Relaxed structures from a DFT study of interstitial Mo at the Lomer edge dislocation in Si (Fd-3m)

They can include metastable forms and reference structures, such as a clean host or a free molecule. Learned potentials proposed many of the starting structures, and made any amorphous part.

The defect in the dipole's cell (MoSi560, charge +1, net moment 0.5 μB), relaxed in r2SCAN:
561
Lattice="19.118 -19.3038 -1.9265 19.1181 19.3038 1.9234 0 0 15.3992" pbc="T T T"
Si 19.199 -17.249 -0.002
Si 21.214 -15.865 -0.002
Si 17.39 -15.84 -0.002
Si 15.893 -11.681 -0.002
Si 19.627 -11.739 -0.003
Si 23.467 -11.733 -0.003
Si 12.125 -11.558 -0.002
Si 25.447 -10.369 0.001
Si 10.195 -10.291 -0.001
Si 14.05 -10.293 -0.002
Si 17.782 -10.318 -0.002
Si 21.55 -10.345 -0.004
Si 8.27 -6.47 0
Si 12.111 -6.47 -0.001
Si 15.822 -6.307 -0.002
Si 19.528 -6.19 -0.002
Si 23.392 -6.167 0.011
Si 27.369 -6.09 -0.049
Si 31.285 -6.049 0.007
Si 10.192 -5.235 0
Si 6.488 -5.02 0
Si 13.896 -5.019 -0.001
Si 17.578 -4.81 -0.002
Si 21.396 -4.804 -0.002
Si 25.269 -4.73 -0.005
Si 33.34 -4.743 -0.002
Si 29.347 -4.584 -0.014
Si 9 -1.242 -0.001
Si 11.381 -1.242 0
Si 5.41 -0.763 0
Si 14.971 -0.762 -0.002
Si 1.541 -0.708 0
Si 18.843 -0.706 -0.003
Si 22.71 -0.654 -0.013
Si 35.906 -0.667 -0.003
Si 26.657 -0.571 -0.004
Si 31.972 -0.541 -0.007
Si 18.849 -18.592 1.923
Si 17.58 -14.485 1.923
Si 21.394 -14.496 1.923
Si 19.531 -13.106 1.923
Si 23.394 -13.135 1.922
Si 15.825 -12.994 1.923
Si 10.192 -9.011 1.924
Si 14.048 -9.009 1.923
Si 17.782 -8.982 1.922
Si 21.547 -8.957 1.922
Si 25.444 -8.93 1.922
Si 29.334 -8.932 1.922
Si 8.261 -7.745 1.925
Si 12.126 -7.745 1.924
Si 15.893 -7.62 1.923
Si 19.626 -7.559 1.922
Si 23.465 -7.575 1.922
Si 27.393 -7.528 1.921
Mo 27.287 -4.678 1.921
Si 10.191 -3.99 1.924
Si 6.582 -3.719 1.925
Si 13.8 -3.719 1.923
Si 17.385 -3.454 1.922
Si 21.217 -3.434 1.922
Si 25.119 -3.328 1.922
Si 33.473 -3.347 1.922
Si 29.328 -3.123 1.921
Si 8.503 -2.475 1.924
Si 11.88 -2.474 1.925
Si 4.985 -2.095 1.925
Si 15.399 -2.092 1.923
Si 19.2 -2.046 1.923
Si 23.041 -1.986 1.922
Si 35.574 -2.02 1.922
Si 27.119 -1.894 1.922
Si 31.593 -1.885 1.921
Si 7.938 1.898 1.924
Si 12.445 1.897 1.924
Si 3.938 2.023 1.925
Si 16.447 2.022 1.923
Si 20.304 2.057 1.922
Si 24.108 2.092 1.922
Si 34.524 2.101 1.921
Si 27.625 2.467 1.921
Si 31.001 2.472 1.922
Si 10.191 3.113 1.924
Si 6.043 3.345 1.924
Si 14.342 3.343 1.924
Si 18.29 3.439 1.924
Si 22.123 3.456 1.924
Si 25.707 3.717 1.922
Si 32.922 3.72 1.921
Si 29.312 3.986 1.922
Si 8.258 7.486 1.925
Si 12.134 7.48 1.922
Si 16.039 7.569 1.923
Si 19.879 7.561 1.924
Si 23.612 7.621 1.923
Si 27.379 7.746 1.922
Si 10.2 8.923 1.925
Si 14.06 8.932 1.922
Si 17.956 8.956 1.924
Si 21.724 8.984 1.924
Si 25.457 9.01 1.923
Si 23.679 12.995 1.923
Si 16.114 13.135 1.924
Si 19.977 13.109 1.924
Si 18.113 14.498 1.924
Si 21.927 14.49 1.924
Si 19.199 -17.249 3.848
Si 21.214 -15.866 3.848
Si 17.391 -15.84 3.849
Si 15.893 -11.681 3.848
Si 19.627 -11.739 3.848
Si 23.467 -11.733 3.847
Si 12.125 -11.558 3.847
Si 25.447 -10.369 3.844
Si 10.195 -10.291 3.849
Si 14.05 -10.293 3.848
Si 17.782 -10.318 3.848
Si 21.549 -10.345 3.848
Si 8.27 -6.471 3.849
Si 12.111 -6.47 3.849
Si 15.822 -6.307 3.848
Si 19.528 -6.19 3.846
Si 23.393 -6.167 3.833
Si 31.286 -6.049 3.838
Si 10.192 -5.235 3.849
Si 13.896 -5.019 3.848
Si 17.577 -4.811 3.847
Si 21.396 -4.804 3.846
Si 25.269 -4.73 3.848
Si 33.34 -4.743 3.847
Si 9 -1.242 3.849
Si 11.381 -1.242 3.85
Si 14.971 -0.762 3.848
Si 1.541 -0.708 3.85
Si 18.843 -0.706 3.848
Si 35.906 -0.667 3.847
Si 26.657 -0.571 3.848
Si 31.972 -0.541 3.85
Si 7.543 0.548 3.849
Si 12.838 0.548 3.849
Si 3.603 0.67 3.85
Si 16.782 0.67 3.849
Si 24.533 0.762 3.849
Si 34.102 0.771 3.848
Si 28.116 1.227 3.843
Si 30.501 1.237 3.846
Si 10.193 4.573 3.849
Si 6.169 4.743 3.849
Si 14.218 4.74 3.849
Si 18.109 4.808 3.849
Si 21.928 4.813 3.848
Si 25.609 5.019 3.846
Si 33.016 5.021 3.846
Si 29.312 5.234 3.845
Si 8.231 6.037 3.849
Si 12.156 6.035 3.849
Si 16.109 6.168 3.849
Si 19.977 6.194 3.849
Si 23.683 6.308 3.848
Si 27.394 6.471 3.847
Si 31.233 6.47 3.846
Si 17.958 10.346 3.849
Si 21.724 10.32 3.848
Si 25.454 10.294 3.848
Si 14.067 10.362 3.849
Si 16.042 11.733 3.849
Si 19.88 11.742 3.849
Si 23.612 11.683 3.849
Si 12.146 11.809 3.849
Si 22.119 15.845 3.849
Si 18.295 15.868 3.849
Si 20.31 17.253 3.848
Si 27.369 -6.091 3.892
Si 6.488 -5.02 3.85
Si 29.347 -4.583 3.858
Si 5.41 -0.763 3.85
Si 22.71 -0.653 3.856
Si 20.652 0.72 3.852
Si 18.848 -18.593 5.773
Si 17.58 -14.485 5.774
Si 21.394 -14.495 5.773
Si 19.531 -13.105 5.773
Si 23.394 -13.134 5.773
Si 15.825 -12.994 5.773
Si 10.192 -9.011 5.773
Si 14.047 -9.01 5.773
Si 17.781 -8.982 5.772
Si 21.55 -8.95 5.77
Si 25.436 -8.94 5.771
Si 29.323 -8.931 5.77
Si 8.261 -7.745 5.775
Si 12.126 -7.745 5.774
Si 15.893 -7.62 5.773
Si 19.626 -7.558 5.771
Si 23.467 -7.561 5.767
Si 27.371 -7.502 5.807
Si 10.19 -3.99 5.774
Si 6.581 -3.719 5.775
Si 13.8 -3.719 5.773
Si 17.385 -3.455 5.772
Si 21.218 -3.432 5.771
Si 25.172 -3.329 5.765
Si 33.463 -3.343 5.771
Si 29.312 -3.1 5.761
Si 8.502 -2.474 5.774
Si 11.879 -2.474 5.774
Si 4.984 -2.095 5.775
Si 15.399 -2.093 5.773
Si 19.201 -2.049 5.772
Si 23.06 -2.014 5.773
Si 35.568 -2.02 5.771
Si 27.068 -1.895 5.777
Si 31.571 -1.892 5.772
Si 7.938 1.897 5.774
Si 12.445 1.897 5.774
Si 3.938 2.023 5.775
Si 16.447 2.022 5.774
Si 20.302 2.058 5.775
Si 24.105 2.095 5.772
Si 34.525 2.102 5.773
Si 27.622 2.468 5.767
Si 31 2.473 5.769
Si 10.191 3.113 5.774
Si 6.043 3.345 5.774
Si 14.342 3.343 5.775
Si 18.289 3.44 5.776
Si 22.121 3.459 5.775
Si 25.705 3.719 5.772
Si 32.922 3.72 5.77
Si 29.31 3.986 5.769
Si 8.258 7.486 5.772
Si 12.134 7.48 5.776
Si 16.039 7.569 5.775
Si 19.879 7.561 5.774
Si 23.612 7.621 5.772
Si 27.379 7.746 5.771
Si 10.199 8.923 5.772
Si 14.06 8.931 5.775
Si 17.956 8.956 5.774
Si 21.724 8.984 5.774
Si 25.457 9.01 5.773
Si 23.679 12.995 5.773
Si 16.114 13.135 5.774
Si 19.977 13.109 5.774
Si 18.113 14.498 5.773
Si 21.927 14.49 5.774
Si 19.198 -17.25 7.698
Si 21.214 -15.866 7.697
Si 17.39 -15.841 7.698
Si 15.893 -11.681 7.698
Si 19.629 -11.737 7.697
Si 23.466 -11.732 7.698
Si 12.124 -11.56 7.698
Si 25.446 -10.369 7.7
Si 10.195 -10.292 7.699
Si 14.049 -10.294 7.698
Si 17.782 -10.318 7.697
Si 21.551 -10.341 7.696
Si 8.27 -6.471 7.699
Si 12.111 -6.471 7.698
Si 15.823 -6.307 7.697
Si 19.529 -6.19 7.696
Si 23.397 -6.161 7.694
Si 27.35 -6.015 7.704
Si 31.276 -6.032 7.693
Si 10.191 -5.235 7.699
Si 6.488 -5.02 7.7
Si 13.896 -5.019 7.698
Si 17.578 -4.811 7.697
Si 21.395 -4.802 7.696
Si 25.284 -4.729 7.692
Si 33.338 -4.739 7.696
Si 29.318 -4.561 7.691
Si 9 -1.241 7.699
Si 11.381 -1.242 7.699
Si 5.409 -0.763 7.7
Si 14.972 -0.762 7.698
Si 1.54 -0.708 7.699
Si 18.846 -0.707 7.697
Si 22.719 -0.663 7.696
Si 35.904 -0.667 7.696
Si 26.666 -0.544 7.697
Si 31.966 -0.544 7.696
Si 7.543 0.548 7.699
Si 12.839 0.547 7.699
Si 3.602 0.67 7.7
Si 16.784 0.67 7.699
Si 20.659 0.714 7.698
Si 24.533 0.766 7.698
Si 34.099 0.768 7.696
Si 28.124 1.244 7.696
Si 30.506 1.243 7.696
Si 10.193 4.574 7.699
Si 6.169 4.743 7.699
Si 14.218 4.74 7.7
Si 18.108 4.809 7.7
Si 21.926 4.814 7.699
Si 25.609 5.021 7.697
Si 33.016 5.021 7.695
Si 29.311 5.233 7.694
Si 8.231 6.038 7.698
Si 12.156 6.034 7.7
Si 16.109 6.168 7.7
Si 19.976 6.195 7.699
Si 23.683 6.309 7.698
Si 27.394 6.472 7.697
Si 31.233 6.47 7.695
Si 17.957 10.347 7.699
Si 21.723 10.32 7.698
Si 25.454 10.294 7.697
Si 14.061 10.367 7.7
Si 16.039 11.733 7.699
Si 19.879 11.742 7.699
Si 23.612 11.682 7.698
Si 12.137 11.82 7.697
Si 22.117 15.846 7.698
Si 18.292 15.869 7.698
Si 20.307 17.253 7.698
Si 18.848 -18.592 9.623
Si 17.581 -14.484 9.622
Si 21.393 -14.496 9.622
Si 19.531 -13.104 9.622
Si 23.393 -13.135 9.622
Si 15.825 -12.994 9.623
Si 10.192 -9.011 9.623
Si 14.048 -9.01 9.622
Si 17.782 -8.981 9.622
Si 21.552 -8.951 9.622
Si 25.448 -8.928 9.622
Si 29.314 -8.922 9.622
Si 8.261 -7.745 9.624
Si 12.126 -7.745 9.624
Si 15.893 -7.62 9.622
Si 19.627 -7.558 9.622
Si 23.469 -7.563 9.622
Si 27.376 -7.477 9.622
Si 10.19 -3.99 9.624
Si 6.581 -3.719 9.625
Si 13.8 -3.719 9.623
Si 17.384 -3.455 9.621
Si 21.214 -3.432 9.621
Si 25.159 -3.334 9.621
Si 33.464 -3.342 9.622
Si 29.319 -3.104 9.622
Si 8.502 -2.474 9.624
Si 11.879 -2.474 9.624
Si 4.984 -2.096 9.625
Si 15.399 -2.093 9.623
Si 19.199 -2.049 9.622
Si 23.056 -2.014 9.622
Si 35.569 -2.02 9.621
Si 27.06 -1.893 9.622
Si 31.571 -1.891 9.622
Si 7.937 1.897 9.624
Si 12.446 1.897 9.624
Si 3.937 2.023 9.624
Si 16.448 2.021 9.624
Si 20.305 2.055 9.622
Si 24.106 2.097 9.622
Si 34.523 2.099 9.621
Si 27.626 2.476 9.621
Si 31.002 2.476 9.622
Si 10.191 3.113 9.624
Si 6.042 3.345 9.624
Si 14.343 3.342 9.625
Si 18.291 3.437 9.624
Si 22.121 3.459 9.624
Si 25.706 3.721 9.622
Si 32.924 3.721 9.621
Si 29.314 3.992 9.621
Si 8.257 7.485 9.623
Si 12.132 7.484 9.624
Si 16.037 7.57 9.625
Si 19.878 7.562 9.624
Si 23.611 7.622 9.622
Si 27.379 7.745 9.622
Si 10.194 8.927 9.626
Si 14.058 8.935 9.625
Si 17.955 8.957 9.624
Si 21.723 8.984 9.624
Si 25.457 9.01 9.623
Si 23.679 12.995 9.623
Si 16.111 13.137 9.623
Si 19.976 13.11 9.623
Si 18.111 14.498 9.623
Si 21.926 14.49 9.623
Si 19.199 -17.249 11.548
Si 21.214 -15.866 11.547
Si 17.391 -15.839 11.546
Si 15.894 -11.681 11.548
Si 19.628 -11.737 11.547
Si 23.466 -11.732 11.546
Si 12.125 -11.558 11.548
Si 25.446 -10.369 11.543
Si 10.195 -10.291 11.549
Si 14.05 -10.293 11.548
Si 17.782 -10.318 11.547
Si 21.551 -10.342 11.547
Si 8.27 -6.471 11.549
Si 12.111 -6.471 11.548
Si 15.823 -6.307 11.547
Si 19.529 -6.19 11.547
Si 23.397 -6.161 11.549
Si 27.35 -6.015 11.539
Si 10.192 -5.235 11.549
Si 6.488 -5.02 11.55
Si 13.896 -5.019 11.548
Si 17.578 -4.811 11.547
Si 21.395 -4.802 11.547
Si 33.338 -4.739 11.547
Si 9 -1.242 11.549
Si 11.381 -1.242 11.549
Si 5.409 -0.763 11.549
Si 14.972 -0.762 11.547
Si 1.54 -0.708 11.549
Si 18.846 -0.708 11.547
Si 22.719 -0.663 11.546
Si 35.904 -0.667 11.547
Si 26.666 -0.544 11.546
Si 31.966 -0.544 11.547
Si 7.543 0.548 11.549
Si 12.839 0.548 11.549
Si 3.602 0.67 11.549
Si 16.784 0.669 11.548
Si 20.659 0.714 11.547
Si 24.533 0.766 11.547
Si 34.099 0.768 11.546
Si 28.124 1.244 11.546
Si 30.506 1.243 11.547
Si 10.192 4.574 11.548
Si 6.168 4.743 11.548
Si 14.217 4.741 11.549
Si 18.109 4.808 11.547
Si 21.926 4.815 11.548
Si 25.609 5.021 11.547
Si 33.016 5.021 11.547
Si 29.311 5.233 11.549
Si 8.231 6.037 11.548
Si 12.154 6.036 11.548
Si 16.109 6.168 11.548
Si 19.976 6.195 11.548
Si 23.683 6.309 11.548
Si 27.394 6.472 11.547
Si 31.233 6.47 11.547
Si 17.955 10.347 11.549
Si 21.722 10.32 11.548
Si 25.454 10.294 11.547
Si 14.057 10.372 11.548
Si 16.038 11.735 11.549
Si 19.878 11.742 11.549
Si 23.611 11.683 11.548
Si 12.131 11.826 11.548
Si 22.117 15.846 11.548
Si 18.291 15.869 11.548
Si 20.307 17.253 11.548
Si 31.276 -6.032 11.55
Si 25.284 -4.729 11.551
Si 29.318 -4.561 11.553
Si 27.371 -7.502 13.436
Si 18.849 -18.592 13.473
Si 17.58 -14.485 13.472
Si 21.394 -14.495 13.472
Si 19.531 -13.106 13.472
Si 23.394 -13.134 13.471
Si 15.825 -12.994 13.472
Si 10.191 -9.011 13.473
Si 14.048 -9.009 13.473
Si 17.782 -8.981 13.472
Si 21.55 -8.951 13.473
Si 25.436 -8.94 13.473
Si 29.323 -8.932 13.473
Si 8.261 -7.745 13.474
Si 12.126 -7.745 13.474
Si 15.893 -7.62 13.473
Si 19.626 -7.558 13.472
Si 23.467 -7.561 13.476
Si 10.19 -3.99 13.474
Si 6.581 -3.719 13.474
Si 13.8 -3.719 13.473
Si 17.385 -3.455 13.471
Si 21.218 -3.433 13.472
Si 25.172 -3.328 13.477
Si 33.463 -3.343 13.473
Si 29.312 -3.1 13.482
Si 8.502 -2.475 13.474
Si 11.879 -2.474 13.474
Si 4.984 -2.095 13.475
Si 15.399 -2.093 13.473
Si 19.201 -2.05 13.473
Si 23.06 -2.014 13.47
Si 35.568 -2.02 13.472
Si 27.068 -1.895 13.466
Si 31.571 -1.892 13.471
Si 7.937 1.897 13.474
Si 12.445 1.897 13.473
Si 3.938 2.023 13.474
Si 16.447 2.022 13.472
Si 20.302 2.058 13.469
Si 24.105 2.095 13.472
Si 34.525 2.102 13.469
Si 27.622 2.468 13.475
Si 31.001 2.474 13.474
Si 10.19 3.113 13.474
Si 6.043 3.345 13.473
Si 14.342 3.343 13.473
Si 18.289 3.439 13.472
Si 22.121 3.458 13.473
Si 25.705 3.719 13.472
Si 32.922 3.72 13.472
Si 29.31 3.986 13.474
Si 8.257 7.485 13.474
Si 12.132 7.484 13.473
Si 16.037 7.57 13.472
Si 19.879 7.561 13.473
Si 23.612 7.621 13.473
Si 27.379 7.746 13.472
Si 10.194 8.927 13.471
Si 14.058 8.935 13.472
Si 17.955 8.956 13.473
Si 21.724 8.984 13.473
Si 25.457 9.01 13.473
Si 23.679 12.995 13.473
Si 16.111 13.137 13.474
Si 19.975 13.11 13.473
Si 18.111 14.498 13.473
Si 21.926 14.49 13.473
Si 7.543 0.548 15.399
Si 12.838 0.548 15.398
Si 3.603 0.67 15.399
Si 16.782 0.67 15.398
Si 20.652 0.719 15.394
Si 24.533 0.762 15.395
Si 34.102 0.772 15.394
Si 28.116 1.227 15.398
Si 30.502 1.237 15.397
Si 10.193 4.574 15.398
Si 6.169 4.743 15.398
Si 14.218 4.74 15.397
Si 18.109 4.808 15.397
Si 21.927 4.813 15.398
Si 25.609 5.019 15.397
Si 33.017 5.021 15.396
Si 29.312 5.234 15.397
Si 8.231 6.038 15.399
Si 12.156 6.034 15.397
Si 16.109 6.168 15.397
Si 19.977 6.194 15.398
Si 23.683 6.308 15.398
Si 27.394 6.471 15.397
Si 31.233 6.47 15.396
Si 17.957 10.347 15.398
Si 21.723 10.32 15.398
Si 25.454 10.294 15.397
Si 14.061 10.367 15.397
Si 16.039 11.733 15.398
Si 19.879 11.742 15.398
Si 23.612 11.683 15.398
Si 12.137 11.821 15.4
Si 22.117 15.846 15.398
Si 18.292 15.869 15.398
Si 20.307 17.253 15.398
